Relaxed structures: Pnma Co2Si(101) on I41/amd Mg2NF(101)

3 cells of Co2Si(101) on 4 of Mg2NF(101), with [10-1] along [010]; the film is strained by −1.5% and −1.9% in the plane and +1.5% along its normal. The learned potential PET-MAD placed the film on the substrate, for up to three pairs of terminations. DFT then relaxed up to 6 Å on each side of the interface, with the rest of the substrate held and the rest of the film rigid, and the same atoms of each slab alone.

The interface (72 Co, 40 F, 80 Mg, 40 N and 36 Si atoms), relaxed in r2SCAN+rVV10:
268
Lattice="-8.3123 0 0 0 -10.8168 0 0 0 44.8" pbc="T T F"
F -6.239 -10.602 6.811
F -2.083 -10.602 6.811
F -4.161 -5.194 6.811
F -0.005 -5.194 6.811
Mg -6.239 -5.42 7.092
Mg -2.083 -5.42 7.092
Mg -4.161 -0.011 7.092
Mg -0.005 -0.011 7.092
Mg -4.16 -7.522 7.948
Mg -0.004 -7.522 7.948
N -6.239 -7.244 7.867
N -2.082 -7.244 7.867
Mg -6.238 -2.114 7.948
Mg -2.082 -2.114 7.948
N -4.16 -1.835 7.867
N -0.004 -1.835 7.867
Mg -6.237 -9.203 8.494
Mg -2.081 -9.203 8.494
Mg -4.159 -3.795 8.494
Mg -0.003 -3.795 8.494
N -4.16 -9.552 8.715
N -0.004 -9.552 8.715
N -6.238 -4.143 8.715
N -2.082 -4.143 8.715
Mg -6.236 -6.107 9.642
Mg -2.08 -6.107 9.642
Mg -4.158 -0.699 9.642
Mg -0.002 -0.699 9.642
F -4.158 -6.468 9.787
F -0.002 -6.468 9.787
F -6.236 -1.059 9.787
F -2.08 -1.059 9.787
F -6.235 -8.722 10.681
F -2.079 -8.722 10.681
F -4.157 -3.314 10.681
F -0.001 -3.314 10.681
Mg -4.157 -9.033 10.804
Mg -0.001 -9.033 10.804
Mg -6.236 -3.625 10.804
Mg -2.079 -3.625 10.804
N -6.235 -5.586 11.661
N -2.079 -5.586 11.661
N -4.157 -0.177 11.661
N -0.001 -0.177 11.661
Mg -4.157 -5.924 11.803
Mg -0.001 -5.924 11.803
Mg -6.235 -0.516 11.803
Mg -2.079 -0.516 11.803
Mg -6.234 -7.554 12.466
Mg -2.078 -7.554 12.466
Mg -4.156 -2.145 12.466
Mg 0 -2.145 12.466
N -4.156 -7.894 12.608
N 0 -7.894 12.608
N -6.234 -2.486 12.608
N -2.078 -2.486 12.608
Mg -4.156 -9.859 13.426
Mg 0 -9.859 13.426
Mg -6.234 -4.45 13.426
Mg -2.078 -4.45 13.426
F -6.234 -10.199 13.568
F -2.078 -10.199 13.568
F -4.156 -4.791 13.568
F 0 -4.791 13.568
F -6.234 -7.096 14.527
F -2.078 -7.096 14.527
F -4.156 -1.687 14.527
F 0 -1.687 14.527
Mg -4.156 -7.436 14.668
Mg 0 -7.436 14.668
Mg -6.234 -2.028 14.668
Mg -2.078 -2.028 14.668
N -4.156 -9.401 15.486
N 0 -9.401 15.486
N -6.234 -3.992 15.486
N -2.078 -3.992 15.486
Mg -6.234 -9.741 15.628
Mg -2.078 -9.741 15.628
Mg -4.156 -4.333 15.628
Mg 0 -4.333 15.628
Mg -6.234 -5.957 16.304
Mg -2.078 -5.957 16.304
Mg -4.156 -0.548 16.304
Mg 0 -0.548 16.304
N -4.156 -6.297 16.445
N 0 -6.297 16.445
N -6.234 -0.889 16.445
N -2.078 -0.889 16.445
Mg -4.156 -8.262 17.263
Mg 0 -8.262 17.263
Mg -6.234 -2.853 17.263
Mg -2.078 -2.853 17.263
F -6.234 -8.602 17.405
F -2.078 -8.602 17.405
F -4.156 -3.194 17.405
F 0 -3.194 17.405
F -6.234 -5.499 18.364
F -2.078 -5.499 18.364
F -4.156 -0.09 18.364
F 0 -0.09 18.364
Mg -4.156 -5.839 18.506
Mg 0 -5.839 18.506
Mg -6.234 -0.431 18.506
Mg -2.078 -0.431 18.506
N -4.156 -7.804 19.323
N 0 -7.804 19.323
N -6.234 -2.395 19.323
N -2.078 -2.395 19.323
Mg -6.234 -8.144 19.465
Mg -2.078 -8.144 19.465
Mg -4.156 -2.736 19.465
Mg 0 -2.736 19.465
Mg -4.154 -9.749 20.147
Mg -0.002 -9.749 20.135
Mg -6.237 -4.371 20.136
Mg -2.076 -4.349 20.121
N -6.235 -10.128 20.306
N -2.075 -10.13 20.274
N -4.146 -4.705 20.278
N -0.011 -4.714 20.282
Mg -4.144 -6.713 21.148
Mg -2.046 -1.274 21.141
Mg -0.012 -6.695 21.165
Mg -6.266 -1.302 21.172
F -6.248 -6.999 21.251
F -2.054 -7.213 21.372
F -8.306 -1.879 21.414
F -4.166 -1.809 21.385
F -0.031 -9.145 22.127
F -4.09 -9.009 22.087
F -6.254 -3.673 22.203
F -2.063 -3.657 22.224
Mg -6.294 -9.545 22.337
Mg -2.042 -9.488 22.285
Mg -4.155 -4.122 22.264
Mg -0.003 -4.139 22.285
N -4.143 -6.104 23.128
N -2.046 -0.726 23.137
N -0.008 -6.045 23.193
N -6.271 -0.743 23.212
Mg -6.247 -6.463 23.326
Mg -4.17 -1.027 23.309
Mg -2.057 -6.439 23.434
Mg -8.309 -1.007 23.469
N -6.247 -8.373 24.103
Mg -4.179 -8.116 24.123
Mg -2.053 -2.672 24.142
N -2.046 -8.349 24.318
N -4.16 -2.916 24.276
Mg -6.278 -2.656 24.258
F -4.149 -10.206 24.372
Mg -8.26 -7.977 24.435
F -6.229 -4.808 24.639
N -0.033 -2.86 24.568
F -2.123 -4.809 24.691
Mg -2.117 -10.365 24.788
Mg -4.237 -4.967 24.766
F 0 -10.351 24.91
Mg -6.15 -10.262 24.89
Mg -8.219 -4.925 24.968
Si -4.008 -2.69 26.067
Co -2.288 -8.186 26.362
Co -0.383 -2.738 26.507
Co -2.384 -4.406 26.794
Co -0.434 -10.117 26.859
Si -3.644 -10.002 26.932
Co -0.557 -6.458 26.916
Si -3.596 -6.443 26.888
Co -2.503 -1.138 26.912
Co -5.021 -8.226 27.078
Co -4.894 -4.577 27.212
Co -5.026 -0.994 27.172
Si -6.689 -6.417 27.409
Si -6.56 -2.798 27.418
Si -6.595 -10.059 27.566
Si -0.544 -8.268 28.141
Si -0.479 -4.566 28.084
Si -0.543 -1.07 28.157
Co -2.16 -9.998 28.589
Co -2.2 -6.461 28.608
Co -2.133 -2.856 28.571
Co -6.578 -8.211 28.926
Co -4.823 -6.448 28.898
Co -6.564 -4.604 28.893
Co -4.795 -2.809 28.925
Co -4.787 -10.009 28.965
Si -3.497 -8.223 29.044
Si -3.466 -4.625 29.018
Co -6.574 -1.05 28.955
Si -3.473 -1.024 29.036
Co -8.187 -10.05 29.41
Co -8.194 -6.414 29.391
Co -8.194 -2.828 29.408
Co -1.513 -4.622 30.245
Co -1.527 -8.235 30.261
Co -1.528 -1.034 30.262
Si -6.272 -6.425 30.647
Si -6.255 -2.829 30.644
Si -6.279 -10.035 30.668
Co -3.159 -10.034 30.813
Co -4.952 -8.233 30.821
Co -3.175 -6.426 30.814
Co -4.938 -4.634 30.794
Co -3.162 -2.828 30.789
Co -4.938 -1.017 30.811
Co -7.55 -8.226 31.143
Co -7.543 -4.628 31.139
Co -7.548 -1.026 31.155
Si -0.91 -10.036 31.472
Si -0.914 -6.423 31.463
Si -0.915 -2.829 31.474
Si -3.15 -8.23 32.23
Si -3.15 -4.625 32.23
Si -3.15 -1.019 32.23
Co -4.842 -10.041 32.563
Co -4.842 -6.435 32.563
Co -4.842 -2.829 32.563
Co -7.435 -10.034 32.911
Co -0.895 -8.23 32.891
Co -7.435 -6.428 32.911
Co -0.895 -4.624 32.891
Co -7.435 -2.823 32.911
Co -0.895 -1.018 32.891
Si -6.126 -8.234 33.051
Si -6.126 -4.628 33.051
Si -6.126 -1.022 33.051
Co -2.543 -10.034 33.432
Co -2.543 -6.428 33.432
Co -2.543 -2.822 33.432
Co -4.178 -8.234 34.261
Co -4.178 -4.629 34.261
Co -4.178 -1.023 34.261
Si -0.609 -10.034 34.667
Si -0.609 -6.428 34.667
Si -0.609 -2.823 34.667
Co -5.846 -10.036 34.768
Co -7.627 -8.232 34.801
Co -5.846 -6.431 34.768
Co -7.627 -4.626 34.801
Co -5.846 -2.825 34.768
Co -7.627 -1.021 34.801
Co -1.887 -8.232 35.145
Co -1.887 -4.626 35.145
Co -1.887 -1.02 35.145
Si -3.564 -10.036 35.493
Si -3.564 -6.431 35.493
Si -3.564 -2.825 35.493
Si -5.742 -8.233 36.107
Si -5.742 -4.627 36.107
Si -5.742 -1.022 36.107
Co -7.457 -10.035 36.599
Co -7.457 -6.429 36.599
Co -7.457 -2.823 36.599
Co -1.749 -10.034 36.856
Co -3.55 -8.233 36.879
Co -1.749 -6.428 36.856
Co -3.55 -4.628 36.879
Co -1.749 -2.823 36.856
Co -3.55 -1.022 36.879
Si -0.441 -8.231 37.069
Si -0.441 -4.626 37.069
Si -0.441 -1.02 37.069
Co -5.133 -10.036 37.285
Co -5.133 -6.43 37.285
Co -5.133 -2.824 37.285
Co -6.697 -8.232 38.061
Co -6.697 -4.627 38.061
Co -6.697 -1.021 38.061

The strained slab of Pnma Co2Si(101) alone (72 Co and 36 Si atoms), relaxed in r2SCAN+rVV10:
108
Lattice="-8.3123 0 0 0 -10.8168 0 0 0 25.6" pbc="T T F"
Si -3.642 -10.044 7.095
Si -3.641 -6.439 7.094
Si -3.643 -2.833 7.095
Co -0.548 -10.045 7.247
Co -0.548 -6.438 7.247
Co -0.547 -2.833 7.247
Co -2.359 -8.242 7.261
Co -2.36 -4.635 7.261
Co -2.36 -1.031 7.261
Co -4.976 -8.241 7.512
Co -4.977 -4.637 7.512
Co -4.977 -1.03 7.512
Si -6.648 -10.044 7.835
Si -6.648 -6.439 7.835
Si -6.647 -2.833 7.834
Si -0.492 -8.242 8.582
Si -0.493 -4.636 8.582
Si -0.494 -1.03 8.582
Co -2.194 -10.044 8.972
Co -2.194 -6.439 8.973
Co -2.194 -2.833 8.972
Co -4.816 -10.044 9.278
Co -6.569 -8.242 9.302
Co -4.816 -6.439 9.278
Co -6.569 -4.636 9.302
Co -4.816 -2.833 9.278
Co -6.569 -1.031 9.302
Si -3.492 -8.242 9.402
Si -3.492 -4.636 9.401
Si -3.492 -1.03 9.401
Co -8.192 -10.044 9.813
Co -8.192 -6.439 9.813
Co -8.192 -2.833 9.814
Co -1.542 -8.241 10.649
Co -1.543 -4.635 10.649
Co -1.543 -1.03 10.649
Si -6.267 -10.045 11.032
Si -6.267 -6.439 11.032
Si -6.267 -2.834 11.032
Co -3.181 -10.044 11.183
Co -4.946 -8.243 11.18
Co -3.181 -6.438 11.183
Co -4.946 -4.638 11.18
Co -3.181 -2.833 11.183
Co -4.946 -1.032 11.179
Co -7.548 -8.241 11.531
Co -7.548 -4.636 11.531
Co -7.548 -1.03 11.531
Si -0.929 -10.043 11.86
Si -0.929 -6.438 11.86
Si -0.929 -2.832 11.86
Si -3.162 -8.24 12.612
Si -3.162 -4.634 12.612
Si -3.162 -1.029 12.612
Co -4.855 -10.05 12.945
Co -4.855 -6.445 12.945
Co -4.855 -2.839 12.945
Co -7.448 -10.043 13.293
Co -0.908 -8.239 13.273
Co -7.448 -6.438 13.293
Co -0.908 -4.634 13.273
Co -7.448 -2.832 13.293
Co -0.908 -1.028 13.273
Si -6.138 -8.243 13.433
Si -6.138 -4.638 13.433
Si -6.138 -1.032 13.433
Co -2.556 -10.043 13.814
Co -2.556 -6.438 13.814
Co -2.556 -2.832 13.814
Co -4.191 -8.244 14.643
Co -4.191 -4.638 14.643
Co -4.191 -1.033 14.643
Si -0.622 -10.044 15.049
Si -0.622 -6.438 15.049
Si -0.622 -2.833 15.049
Co -5.859 -10.046 15.15
Co -7.64 -8.242 15.183
Co -5.859 -6.44 15.15
Co -7.64 -4.636 15.183
Co -5.859 -2.834 15.15
Co -7.64 -1.03 15.183
Co -1.9 -8.241 15.527
Co -1.9 -4.636 15.527
Co -1.9 -1.03 15.527
Si -3.577 -10.046 15.875
Si -3.577 -6.44 15.875
Si -3.577 -2.835 15.875
Si -5.755 -8.242 16.489
Si -5.755 -4.637 16.489
Si -5.755 -1.031 16.489
Co -7.47 -10.044 16.982
Co -7.47 -6.439 16.982
Co -7.47 -2.833 16.982
Co -1.762 -10.043 17.238
Co -1.762 -6.438 17.238
Co -1.762 -2.832 17.238
Co -3.563 -8.243 17.261
Co -3.563 -4.637 17.261
Co -3.563 -1.032 17.261
Si -0.454 -8.241 17.451
Si -0.454 -4.635 17.451
Si -0.454 -1.03 17.451
Co -5.146 -10.045 17.667
Co -5.146 -6.439 17.667
Co -5.146 -2.834 17.667
Co -6.71 -8.242 18.443
Co -6.71 -4.636 18.443
Co -6.71 -1.031 18.443
